Relaxed crystal structures

U2Ru3P (R-3m), relaxed in r2SCAN:
{"group": "R-3m", "cell": {"a": 5.546, "c": 10.995}, "sites": [["U", "6c", 0, 0, 0.3823], ["Ru", "9d", 0.5, 0, 0.5], ["P", "3a", 0, 0, 0]]}

GdNbRu2 (P4/mmm), relaxed in r2SCAN:
{"group": "P4/mmm", "cell": {"a": 3.208, "c": 6.944}, "sites": [["Gd", "1a", 0, 0, 0], ["Nb", "1b", 0, 0, 0.5], ["Ru", "2h", 0.5, 0.5, 0.2862]]}

GdNbRu2 (Fm-3m), relaxed in r2SCAN:
{"group": "Fm-3m", "cell": {"a": 6.547}, "sites": [["Gd", "4a", 0, 0, 0], ["Nb", "4b", 0.5, 0.5, 0.5], ["Ru", "8c", 0.25, 0.25, 0.25]]}

U3Ru4P4 (Immm), relaxed in r2SCAN:
{"group": "Immm", "cell": {"a": 3.927, "b": 7.018, "c": 12.807}, "sites": [["U", "2a", 0, 0, 0], ["U", "4j", 0.5, 0, 0.4017], ["Ru", "8l", 0, 0.2986, 0.3225], ["P", "4h", 0, 0.2248, 0.5], ["P", "4i", 0, 0, 0.2259]]}

TbNbRu2 (Fm-3m), relaxed in r2SCAN:
{"group": "Fm-3m", "cell": {"a": 6.525}, "sites": [["Tb", "4a", 0, 0, 0], ["Nb", "4b", 0.5, 0.5, 0.5], ["Ru", "8c", 0.25, 0.25, 0.25]]}
